Relaxed structures: Cmc21 BaZnF4(110) on Pm-3m SrTiO3(110)

1 cell of BaZnF4(110) on 2 of SrTiO3(110), with [001] along [1-10]; the film is strained by +4.5% and −4.3% in the plane and +0.5% along its normal. The learned potential PET-MAD placed the film on the substrate, for up to three pairs of terminations. DFT then relaxed up to 6 Å on each side of the interface, with the rest of the substrate held and the rest of the film rigid, and the same atoms of each slab alone.

The interface (10 Ba, 40 F, 42 O, 14 Sr, 14 Ti and 10 Zn atoms), relaxed in r2SCAN+rVV10:
130
Lattice="0 5.5182 0 -7.804 0 0 0 0 53.76" pbc="T T F"
O -5.85 4.438 6.988
O -1.948 4.438 6.988
O -7.802 2.602 7.894
O -3.9 2.602 7.894
Ti -5.852 3.034 8.017
Ti -1.95 3.034 8.017
Sr -7.802 0.075 8.07
Sr -3.901 0.075 8.07
O -5.852 1.203 9.307
O -1.95 1.203 9.307
O -5.854 3.964 9.567
O -1.952 3.964 9.567
Ti -5.851 0.065 10.794
Ti -1.949 0.065 10.794
Sr -7.803 2.793 10.84
Sr -3.901 2.793 10.84
O -3.902 5.502 10.802
O 0 5.502 10.802
O -5.853 1.38 12.187
O -1.951 1.38 12.187
O -5.853 4.139 12.187
O -1.951 4.139 12.187
Sr -3.902 0 13.566
Sr 0 0 13.566
Ti -5.853 2.759 13.566
O -3.902 2.759 13.566
Ti -1.951 2.759 13.566
O 0 2.759 13.566
O -5.853 1.38 14.946
O -1.951 1.38 14.946
O -5.853 4.139 14.946
O -1.951 4.139 14.946
Ti -5.853 0 16.325
O -3.902 0 16.325
Ti -1.951 0 16.325
O 0 0 16.325
Sr -3.902 2.759 16.325
Sr 0 2.759 16.325
O -5.853 1.38 17.705
O -1.951 1.38 17.705
O -5.853 4.139 17.705
O -1.951 4.139 17.705
Sr -3.902 0 19.084
Sr 0 0 19.084
Ti -5.853 2.759 19.084
O -3.902 2.759 19.084
Ti -1.951 2.759 19.084
O 0 2.759 19.084
O -5.894 4.144 20.429
O -1.906 4.162 20.401
O -5.817 1.385 20.497
O -1.997 1.407 20.535
Sr -0.021 2.754 21.742
Ti -5.817 0.015 21.827
O 0.001 0.087 21.85
O -3.909 5.37 21.823
Ti -1.937 0.023 21.888
Sr -3.885 2.759 21.851
O -1.843 3.915 23.043
O -6.037 3.997 23.112
O -5.712 1.215 23.312
O -2.051 1.139 23.397
Ti -5.958 2.814 24.497
O -0.018 2.41 24.64
O -3.9 2.928 24.572
Ti -1.937 2.929 24.59
Sr -7.675 5.518 24.586
Sr -3.852 0.081 24.802
O -1.607 4.271 25.67
O -6.006 4.001 25.875
F -5.556 1.405 26.062
F -2.583 1.847 26.529
Zn -4.35 3.034 26.667
F -3.674 4.763 27.064
Ba -0.092 3.156 27.648
F -7.486 0.358 28.005
F -4.984 2.887 28.601
Ba -3.698 0.605 29.046
F -1.679 4.577 29.527
F -1.377 1.806 29.625
Zn -0.123 0.291 29.933
F -7.072 3.974 30.219
F -6.263 1.225 30.505
Zn -5.428 3.061 30.727
F -4.239 4.582 31.001
F -3.834 1.989 31.257
Ba -1.541 3.22 31.799
F -0.661 0.31 32.06
F -6.143 3.088 32.716
Ba -5.174 0.476 32.987
F -2.963 4.646 33.611
F -2.591 1.777 33.71
Zn -1.389 0.303 34.073
F -0.531 3.993 34.296
F -7.53 1.257 34.543
Zn -6.656 3.069 34.768
F -5.45 4.571 35.119
F -5.091 1.93 35.231
Ba -2.862 3.23 35.852
F -1.903 0.31 36.123
F -7.385 3.088 36.78
Ba -6.416 0.476 37.051
F -4.205 4.646 37.675
F -3.833 1.777 37.774
Zn -2.632 0.303 38.137
F -1.773 3.993 38.36
F -0.968 1.257 38.607
Zn -0.094 3.069 38.832
F -6.692 4.571 39.183
F -6.333 1.93 39.295
Ba -4.104 3.23 39.915
F -3.145 0.31 40.187
F -0.823 3.088 40.844
Ba -7.665 0.466 41.129
F -5.441 4.67 41.733
F -5.072 1.806 41.843
Zn -3.851 0.311 42.16
F -3.035 3.976 42.433
F -2.154 1.173 42.676
Zn -1.356 3.053 42.954
F -0.108 4.554 43.327
F -7.554 1.863 43.386
Ba -5.446 3.257 43.974
F -4.462 0.387 44.168
F -1.913 3.002 44.864
Ba -1.001 0.503 45.301
F -6.424 4.731 45.966
Zn -4.993 0.461 46.115
F -6.235 1.873 46.069
F -3.252 0.339 46.715

The strained slab of Cmc21 BaZnF4(110) alone (10 Ba, 40 F and 10 Zn atoms), relaxed in r2SCAN+rVV10:
60
Lattice="0 5.5182 0 -7.804 0 0 0 0 34.56" pbc="T T F"
F -5.936 2.732 6.993
F -3.771 5.032 7.515
Zn -4.283 3.249 7.626
F -2.65 2.359 8.003
Ba -0.089 3.053 8.635
F -7.296 0.239 8.977
F -4.976 3.093 9.581
Ba -3.745 0.568 9.799
F -1.68 4.566 10.325
F -1.33 1.732 10.528
Zn -0.091 0.233 10.874
F -7.117 3.896 11.174
F -6.225 1.208 11.383
Zn -5.396 3.06 11.637
F -4.181 4.573 11.896
F -3.808 1.93 12.077
Ba -1.593 3.214 12.661
F -0.624 0.29 12.948
F -6.106 3.069 13.604
Ba -5.137 0.456 13.875
F -2.926 4.626 14.499
F -2.554 1.757 14.599
Zn -1.353 0.283 14.961
F -0.494 3.973 15.184
F -7.493 1.237 15.432
Zn -6.619 3.049 15.656
F -5.413 4.551 16.008
F -5.054 1.91 16.119
Ba -2.825 3.21 16.74
F -1.866 0.29 17.012
F -7.348 3.069 17.668
Ba -6.379 0.456 17.939
F -4.168 4.626 18.563
F -3.796 1.757 18.663
Zn -2.595 0.283 19.025
F -1.736 3.973 19.248
F -0.931 1.237 19.496
Zn -0.058 3.049 19.72
F -6.655 4.551 20.072
F -6.296 1.91 20.183
Ba -4.067 3.21 20.804
F -3.108 0.29 21.076
F -0.786 3.069 21.732
Ba -7.628 0.446 22.017
F -5.404 4.65 22.622
F -5.035 1.786 22.731
Zn -3.814 0.291 23.048
F -2.998 3.956 23.321
F -2.116 1.153 23.564
Zn -1.319 3.034 23.843
F -0.071 4.534 24.216
F -7.517 1.843 24.274
Ba -5.409 3.237 24.863
F -4.425 0.367 25.056
F -1.876 2.982 25.753
Ba -0.964 0.483 26.189
F -6.387 4.712 26.854
Zn -4.956 0.441 27.003
F -6.198 1.853 26.957
F -3.215 0.319 27.604

The interface (10 Ba, 40 F, 42 O, 14 Sr, 14 Ti and 10 Zn atoms), relaxed in r2SCAN+rVV10:
130
Lattice="0 5.5182 0 -7.804 0 0 0 0 53.76" pbc="T T F"
O -5.85 4.438 7.143
O -1.948 4.438 7.143
O -7.802 2.602 8.049
O -3.9 2.602 8.049
Sr -7.802 0.075 8.225
Sr -3.901 0.075 8.225
Ti -5.852 3.034 8.172
Ti -1.95 3.034 8.172
O -5.852 1.203 9.462
O -1.95 1.203 9.462
O -5.854 3.964 9.722
O -1.952 3.964 9.722
Ti -5.851 0.065 10.949
Ti -1.949 0.065 10.949
Sr -7.803 2.793 10.995
Sr -3.901 2.793 10.995
O -3.902 5.502 10.957
O 0 5.502 10.957
O -5.853 1.38 12.342
O -1.951 1.38 12.342
O -5.853 4.139 12.342
O -1.951 4.139 12.342
Sr -3.902 0 13.722
Sr 0 0 13.722
Ti -5.853 2.759 13.722
O -3.902 2.759 13.722
Ti -1.951 2.759 13.722
O 0 2.759 13.722
O -5.853 1.38 15.101
O -1.951 1.38 15.101
O -5.853 4.139 15.101
O -1.951 4.139 15.101
Ti -5.853 0 16.481
O -3.902 0 16.481
Ti -1.951 0 16.481
O 0 0 16.481
Sr -3.902 2.759 16.481
Sr 0 2.759 16.481
O -5.853 1.38 17.86
O -1.951 1.38 17.86
O -5.853 4.139 17.86
O -1.951 4.139 17.86
Sr -3.902 0 19.24
Sr 0 0 19.24
Ti -5.853 2.759 19.24
O -3.902 2.759 19.24
Ti -1.951 2.759 19.24
O 0 2.759 19.24
O -5.909 4.186 20.512
O -1.903 4.193 20.587
O -5.821 1.413 20.656
O -2.005 1.454 20.737
Sr -7.761 2.744 21.865
Sr -3.93 2.761 21.942
O -3.893 5.395 21.908
Ti -5.777 0.004 22.028
O -0.051 0.146 22.009
Ti -1.94 5.485 22.013
O -6.033 3.932 23.097
O -1.752 3.951 23.266
O -5.757 1.164 23.478
O -2.15 1.028 23.781
O -3.91 3.002 24.469
Sr -7.701 0.006 24.642
Ti -1.909 2.688 24.59
Ti -5.722 2.87 24.616
O -0.03 2.498 24.759
O -5.986 4.249 25.731
Sr -3.878 5.347 25.68
F -5.513 1.594 26.268
O -2.155 3.216 26.349
F -0.704 0.215 27.085
Ba -7.487 3.052 27.441
Zn -3.229 2.885 27.895
F -4.592 4.193 27.975
F -3.035 1.02 28.381
Zn -1.212 0.13 29.061
F -1.976 3.795 29.107
F -7.764 1.565 29.465
F -7.328 4.54 29.556
Ba -4.995 0.112 30.199
F -4.396 2.783 30.479
F -1.941 0.192 31.034
Ba -0.793 3.029 31.416
F -6.485 1.593 32.003
F -6.157 4.289 32.113
Zn -4.923 2.801 32.457
F -4.064 0.972 32.68
F -3.26 3.754 32.928
Zn -2.386 0.049 33.152
F -1.179 1.55 33.503
F -0.821 4.427 33.615
Ba -6.396 0.21 34.236
F -5.436 2.807 34.508
F -3.115 0.068 35.164
Ba -2.146 2.973 35.435
F -7.739 1.626 36.059
F -7.367 4.274 36.158
Zn -6.165 2.801 36.521
F -5.307 0.972 36.744
F -4.502 3.754 36.991
Zn -3.628 0.049 37.216
F -2.422 1.55 37.567
F -2.063 4.427 37.679
Ba -7.638 0.21 38.3
F -6.679 2.807 38.572
F -4.357 0.068 39.228
Ba -3.388 2.973 39.499
F -1.177 1.626 40.123
F -0.805 4.274 40.222
Zn -7.407 2.801 40.585
F -6.549 0.972 40.808
F -5.744 3.754 41.055
Zn -4.87 0.049 41.28
F -3.698 1.559 41.648
F -3.321 4.411 41.755
Ba -1.07 0.193 42.364
F -0.162 2.77 42.645
F -5.573 0.167 43.292
Ba -4.645 2.973 43.646
F -2.393 1.637 44.152
F -2.124 4.336 44.286
Zn -0.865 2.846 44.742
F -7.038 3.902 44.93
F -7.8 0.996 45.14
Zn -6.062 0.078 45.245
F -4.873 1.492 45.823
F -4.606 4.43 45.876
Ba -2.527 0.286 46.319
F -1.664 2.885 46.569

The strained slab of Cmc21 BaZnF4(110) alone (10 Ba, 40 F and 10 Zn atoms), relaxed in r2SCAN+rVV10:
60
Lattice="0 5.5182 0 -7.804 0 0 0 0 33.6" pbc="T T F"
F -0.198 0.343 7.12
Ba -7.143 3.257 7.365
F -5.061 1.885 7.81
F -4.787 4.456 7.86
Zn -3.597 3.044 8.434
F -1.859 3.962 8.537
F -2.63 1.35 8.749
Zn -0.997 0.302 8.947
F -7.535 1.791 9.392
F -7.263 4.61 9.517
Ba -5.027 0.422 10.033
F -4.112 3.137 10.39
F -1.675 0.231 11.028
Ba -0.773 3.177 11.311
F -6.345 1.855 11.917
F -5.985 4.509 12.024
Zn -4.788 3.009 12.391
F -3.929 1.18 12.614
F -3.125 3.962 12.861
Zn -2.251 0.256 13.085
F -1.044 1.758 13.437
F -0.686 4.635 13.549
Ba -6.261 0.417 14.169
F -5.301 3.015 14.441
F -2.98 0.276 15.098
Ba -2.011 3.181 15.368
F -7.604 1.833 15.993
F -7.232 4.482 16.092
Zn -6.03 3.009 16.455
F -5.172 1.18 16.678
F -4.367 3.962 16.925
Zn -3.493 0.256 17.149
F -2.287 1.758 17.501
F -1.928 4.635 17.613
Ba -7.503 0.417 18.233
F -6.544 3.015 18.505
F -4.222 0.276 19.161
Ba -3.253 3.181 19.432
F -1.042 1.833 20.056
F -0.67 4.482 20.156
Zn -7.272 3.009 20.518
F -6.414 1.18 20.741
F -5.609 3.962 20.989
Zn -4.735 0.256 21.213
F -3.563 1.767 21.581
F -3.186 4.619 21.689
Ba -0.935 0.4 22.297
F -0.027 2.978 22.578
F -5.438 0.374 23.226
Ba -4.51 3.181 23.579
F -2.258 1.845 24.085
F -1.989 4.544 24.22
Zn -0.73 3.054 24.675
F -6.904 4.11 24.864
F -7.665 1.204 25.074
Zn -5.927 0.286 25.179
F -4.739 1.7 25.757
F -4.471 4.638 25.809
Ba -2.392 0.494 26.253
F -1.529 3.093 26.503
